Relaxed structures: Pm-3m SrTiO3(100) on I4mm BaSrTi2O6(110) [perovskite (100)]

2 cells of SrTiO3(100) on 1 of BaSrTi2O6(110), with [01-1] along [1-11]; the film is strained by +1.6% and +1.1% in the plane and −0.5% along its normal. The learned potential PET-MAD placed the film on the substrate, for up to three pairs of terminations. DFT then relaxed up to 6 Å on each side of the interface, with the rest of the substrate held and the rest of the film rigid, and the same atoms of each slab alone.

The strained slab of Pm-3m SrTiO3(100) alone (30 O, 10 Sr and 10 Ti atoms), relaxed in r2SCAN+rVV10:
50
Lattice="5.5915 0 0 -0.0288 5.5914 0 0 0 30.72" pbc="T T F"
O 2.764 0.017 6.651
O 5.544 2.814 6.651
Sr 5.533 0.057 6.884
Sr 2.724 2.853 6.884
Ti 2.738 0.059 8.537
Ti 5.52 2.854 8.537
O 1.354 1.428 8.585
O 4.143 1.43 8.586
O 1.332 4.227 8.586
O 4.135 4.223 8.585
O 2.759 0.025 10.531
O 5.538 2.822 10.531
Sr 5.54 0.04 10.584
Sr 2.733 2.838 10.584
Ti 2.753 0.031 12.457
O 1.348 1.429 12.457
O 4.144 1.429 12.457
Ti 5.535 2.827 12.457
O 1.334 4.225 12.457
O 4.13 4.225 12.457
O 2.753 0.031 14.397
Sr 5.549 0.031 14.397
Sr 2.739 2.827 14.397
O 5.535 2.827 14.397
Ti 2.753 0.031 16.337
O 1.348 1.429 16.337
O 4.144 1.429 16.337
Ti 5.535 2.827 16.337
O 1.334 4.225 16.337
O 4.13 4.225 16.337
O 2.753 0.031 18.278
Sr 5.549 0.031 18.278
Sr 2.739 2.827 18.278
O 5.535 2.827 18.278
Ti 2.652 0.04 20.189
O 1.388 1.412 20.205
O 4.187 1.423 20.205
Ti 5.434 2.835 20.189
O 1.377 4.218 20.205
O 4.17 4.207 20.205
O 2.797 0.021 22.143
O -0.013 2.817 22.143
Sr 5.482 0.046 22.251
Sr 2.672 2.842 22.251
Ti 2.64 0.046 23.97
O 1.422 1.404 24.042
Ti 5.422 2.841 23.97
O 4.203 4.2 24.042
O 4.215 1.436 24.064
O 1.405 4.232 24.064

The interface (5 Ba, 60 O, 15 Sr and 20 Ti atoms), relaxed in r2SCAN+rVV10:
100
Lattice="5.5915 0 0 -0.0288 5.5914 0 0 0 50.4" pbc="T T F"
O 1.266 4.208 6.645
O 4.052 1.434 6.65
O 1.283 1.476 6.657
O 4.03 4.243 6.663
Ti 2.86 0.03 6.763
Ti 0.057 2.826 6.761
Sr 2.8 2.828 8.484
O 2.732 0.042 8.621
Ba 5.584 0.033 8.564
O 5.501 2.837 8.62
Ti 2.846 0.019 10.614
O 1.296 1.448 10.605
O 4.104 1.436 10.587
Ti 0.034 2.813 10.614
O 1.292 4.233 10.603
O 4.089 4.256 10.593
O 2.739 0.049 12.559
Sr 5.584 0.007 12.559
Ba 2.758 2.819 12.559
O 5.528 2.852 12.559
O 1.331 1.457 14.531
O 4.134 1.45 14.536
Ti -0.013 2.795 14.531
O 1.324 4.246 14.526
O 4.112 4.253 14.531
Ti 2.768 5.59 14.531
Ba 5.568 0.024 16.503
O 2.747 0.056 16.503
Sr 2.774 2.803 16.503
O 5.521 2.845 16.503
O 1.331 1.457 18.475
O 4.134 1.45 18.47
Ti -0.013 2.795 18.475
O 1.324 4.246 18.48
O 4.112 4.253 18.475
Ti 2.768 5.59 18.475
O 2.749 0.053 20.44
Ba 2.751 2.814 20.441
O 5.532 2.859 20.441
Sr 5.542 5.587 20.438
O 1.337 1.466 22.411
O 4.149 1.47 22.417
Ti 5.541 2.761 22.409
O 1.341 4.263 22.406
O 4.124 4.266 22.406
Ti 2.733 5.558 22.41
Ba 5.538 0.026 24.379
O 2.764 0.055 24.374
Sr 2.711 2.809 24.383
O 5.558 2.843 24.377
Ti 2.679 0.043 26.346
Ti 5.457 2.84 26.345
O 1.399 1.438 26.361
O 4.17 1.447 26.363
O 1.38 4.224 26.357
O 4.149 4.205 26.364
O 2.797 0.032 28.275
Sr 5.497 0.048 28.286
O -0.011 2.83 28.275
Sr 2.688 2.843 28.273
Ti 2.689 0.053 30.208
O 1.378 1.419 30.208
O 4.175 1.437 30.208
Ti 5.471 2.849 30.207
O 1.372 4.226 30.21
O 4.17 4.225 30.208
O 2.763 0.039 32.141
Sr 5.559 0.039 32.141
Sr 2.748 2.835 32.141
O 5.544 2.835 32.141
Ti 2.763 0.039 34.081
O 1.358 1.437 34.081
O 4.153 1.437 34.081
Ti 5.544 2.835 34.081
O 1.343 4.232 34.081
O 4.139 4.232 34.081
O 2.763 0.039 36.021
Sr 5.559 0.039 36.021
Sr 2.748 2.835 36.021
O 5.544 2.835 36.021
Ti 2.763 0.039 37.962
O 1.358 1.437 37.962
O 4.153 1.437 37.962
Ti 5.544 2.835 37.962
O 1.343 4.232 37.962
O 4.139 4.232 37.962
Sr 5.567 0.043 39.834
Sr 2.757 2.838 39.834
O 2.759 0.036 39.881
O 5.54 2.832 39.881
O 1.36 1.439 41.835
O 4.153 1.434 41.834
O 1.343 4.23 41.834
O 4.141 4.234 41.835
Ti 2.784 0.046 41.883
Ti 5.565 2.842 41.883
Sr 5.579 0.047 43.533
Sr 2.769 2.843 43.533
O 2.753 0.034 43.765
O 5.535 2.83 43.765

The strained slab of Pm-3m SrTiO3(100) alone (30 O, 10 Sr and 10 Ti atoms), relaxed in r2SCAN+rVV10:
50
Lattice="5.5915 0 0 -0.0288 5.5914 0 0 0 30.72" pbc="T T F"
Ti 2.649 0.05 6.744
O 1.433 1.414 6.676
O 4.226 1.446 6.66
Ti 5.43 2.846 6.744
O 1.415 4.242 6.66
O 4.213 4.209 6.676
Sr 5.496 0.051 8.458
Sr 2.686 2.845 8.458
O 2.807 0.033 8.572
O -0.003 2.829 8.572
Ti 2.668 0.053 10.527
O 1.388 1.417 10.515
O 4.183 1.442 10.516
Ti 5.45 2.85 10.527
O 1.389 4.221 10.517
O 4.185 4.229 10.516
O 2.762 0.04 12.443
Sr 5.558 0.04 12.443
Sr 2.748 2.836 12.443
O 5.543 2.836 12.443
Ti 2.762 0.04 14.383
O 1.357 1.438 14.383
O 4.153 1.438 14.383
Ti 5.543 2.836 14.383
O 1.343 4.234 14.383
O 4.138 4.234 14.383
O 2.762 0.04 16.323
Sr 5.558 0.04 16.323
Sr 2.748 2.836 16.323
O 5.543 2.836 16.323
Ti 2.762 0.04 18.264
O 1.357 1.438 18.264
O 4.153 1.438 18.264
Ti 5.543 2.836 18.264
O 1.343 4.234 18.264
O 4.138 4.234 18.264
Sr 5.566 0.044 20.136
Sr 2.756 2.839 20.136
O 2.758 0.037 20.183
O 5.54 2.833 20.183
O 1.359 1.44 22.137
O 4.152 1.435 22.136
O 1.342 4.231 22.136
O 4.14 4.235 22.137
Ti 2.783 0.047 22.185
Ti 5.564 2.843 22.185
Sr 5.578 0.048 23.835
Sr 2.768 2.844 23.835
O 2.753 0.035 24.067
O 5.534 2.831 24.067

The interface (5 Ba, 60 O, 15 Sr and 20 Ti atoms), relaxed in r2SCAN+rVV10:
100
Lattice="5.5915 0 0 -0.0288 5.5914 0 0 0 50.4" pbc="T T F"
O 2.719 0.034 6.607
Ba 2.768 2.816 6.596
O 5.54 2.867 6.607
Sr 0 0.008 6.881
Ti 2.793 0.007 8.504
O 4.146 1.434 8.515
O 1.347 1.451 8.531
Ti -0.013 2.805 8.504
O 1.335 4.23 8.548
O 4.117 4.235 8.529
O 2.752 0.059 10.534
O 5.513 2.838 10.534
Ba 5.572 0.024 10.561
Sr 2.778 2.807 10.557
O 1.331 1.457 12.49
O 4.134 1.45 12.485
Ti -0.013 2.795 12.49
O 1.324 4.246 12.495
O 4.112 4.253 12.49
Ti 2.768 5.59 12.49
O 2.739 0.049 14.462
Sr 5.584 0.007 14.462
Ba 2.758 2.819 14.462
O 5.528 2.852 14.462
O 1.331 1.457 16.434
O 4.134 1.45 16.439
Ti -0.013 2.795 16.434
O 1.324 4.246 16.429
O 4.112 4.253 16.434
Ti 2.768 5.59 16.434
Ba 5.568 0.024 18.406
O 2.747 0.056 18.406
Sr 2.774 2.803 18.406
O 5.521 2.845 18.406
O 1.341 1.481 20.355
O 4.148 1.454 20.384
Ti -0.013 2.766 20.369
O 1.325 4.263 20.39
O 4.101 4.256 20.358
Ti 2.767 5.561 20.369
O 2.721 0.059 22.338
O 5.524 2.879 22.338
Ba 2.771 2.802 22.358
Sr -0.005 5.56 22.356
O 1.243 1.434 24.136
O 4.134 4.34 24.138
Ti 0.056 2.712 24.278
Ti 2.851 5.521 24.277
O 4.067 1.518 24.457
O 1.303 4.267 24.45
O 2.646 0.151 26.272
O 5.427 2.944 26.272
Ti 3.856 1.728 26.449
Ti 1.047 4.523 26.439
O 5.433 0.16 26.611
O 2.623 2.958 26.617
Sr 1.12 1.676 28.331
O 1.202 4.359 28.346
Sr 3.903 4.473 28.331
O 4.014 1.559 28.35
O 2.6 0.18 30.27
O 5.405 0.182 30.297
Ti 3.938 1.672 30.285
O 2.587 2.97 30.296
O 5.374 2.984 30.268
Ti 1.129 4.468 30.282
Sr 1.183 1.603 32.214
O 3.978 1.603 32.214
O 1.168 4.399 32.214
Sr 3.964 4.399 32.214
O 2.588 0.206 34.154
O 5.383 0.206 34.154
Ti 3.978 1.603 34.154
O 2.573 3.001 34.154
O 5.369 3.001 34.154
Ti 1.168 4.399 34.154
Sr 1.183 1.603 36.094
O 3.978 1.603 36.094
O 1.168 4.399 36.094
Sr 3.964 4.399 36.094
O 2.588 0.206 38.035
O 5.383 0.206 38.035
Ti 3.978 1.603 38.035
O 2.573 3.001 38.035
O 5.369 3.001 38.035
Ti 1.168 4.399 38.035
Sr 1.191 1.607 39.907
Sr 3.972 4.403 39.907
O 3.974 1.601 39.954
O 1.164 4.396 39.954
O 2.587 0.203 41.907
O 5.385 0.207 41.908
O 2.575 3.003 41.908
O 5.368 2.999 41.907
Ti 3.999 1.611 41.956
Ti 1.189 4.406 41.956
Sr 1.203 1.612 43.606
Sr 3.984 4.407 43.606
O 3.969 1.599 43.838
O 1.159 4.394 43.838
